Relaxed point defects in Ba8Bi3AsSe2 (P1)

Each is one defect in a periodic cell, named by the atoms that it adds and removes. Nearby atoms may have rearranged, and its site needn't be the most stable one. Unless it was free, the lattice is the bulk crystal's, which may come from another functional.

One Se vacancy (As5Ba40Bi15Se9), relaxed in r2SCAN:
69
Lattice="11.9438 4.2261 -7.3144 -11.9254 -4.2082 21.9823 20.8975 -8.4135 0.0156" pbc="T T T"
Ba 21.261 -3.174 -3.764
Ba 10.969 0.928 -3.63
Se 24.639 -4.738 -2.734
Ba 16.776 -1.546 -2.736
Bi 8.245 2.132 -1.852
Ba 4.909 0.637 -1.031
Ba 13.876 0.603 -0.962
Bi 11.188 -1.576 -0.919
Ba 13.693 -4.271 -0.02
Ba 22.662 -4.245 -0.019
Ba 18.227 -4.198 0.133
Bi 6.706 -1.593 0.913
Bi 15.685 -1.596 0.938
Ba 21.295 -7.733 1.009
Ba 9.367 0.64 1.067
Se 15.63 -6.31 1.802
Se 24.62 -6.282 1.806
Ba 3.317 -1.664 2.609
Ba 12.259 -1.637 2.666
As 11.198 -4.759 2.758
As 20.163 -4.741 2.761
Ba 18.244 -7.372 3.551
Ba 6.338 1.038 3.561
Ba 7.993 -3.23 3.698
Ba 16.961 -3.226 3.717
Ba 13.785 -5.762 4.592
Ba 22.781 -5.72 4.588
Se 9.714 -0.527 4.594
Bi 5.23 -2.084 5.47
Bi 14.202 -2.076 5.486
Ba 10.874 -3.559 6.326
Bi 8.207 -5.762 6.396
Bi 17.153 -5.757 6.415
Ba 19.626 -8.476 7.397
Ba 15.233 -8.428 7.456
Ba 3.337 0.003 7.505
Bi 12.683 -5.791 8.246
Ba 6.378 -3.558 8.393
Se 9.696 -2.079 9.15
Se 0.726 -2.122 9.17
Ba 9.273 -5.851 9.983
Ba 18.216 -5.821 9.986
As 17.186 -8.96 10.085
As 5.259 -0.543 10.113
Ba 3.366 -3.185 10.896
Ba 13.98 -7.434 11.025
Se 6.743 -4.748 11.93
Ba -1.133 -1.562 11.921
Bi 11.221 -6.305 12.806
Ba 7.896 -7.802 13.64
Bi 14.189 -9.97 13.738
Ba 16.856 -7.769 13.662
Bi 2.255 -1.544 13.728
Ba -4.194 -4.27 14.622
Ba 4.765 -4.27 14.63
Ba 0.332 -4.202 14.787
Ba 9.281 -4.218 14.797
Bi 9.713 -10.025 15.554
Bi -2.224 -1.577 15.577
Ba 3.387 -7.771 15.721
Ba 12.361 -7.77 15.737
Se 6.702 -6.313 16.466
Ba 15.267 -10.06 17.323
As 2.252 -4.751 17.421
Ba 0.383 -7.406 18.216
Ba 10.98 -11.657 18.352
Se 3.737 -8.945 19.234
Ba -4.103 -5.786 19.248
Bi 8.224 -10.486 20.102
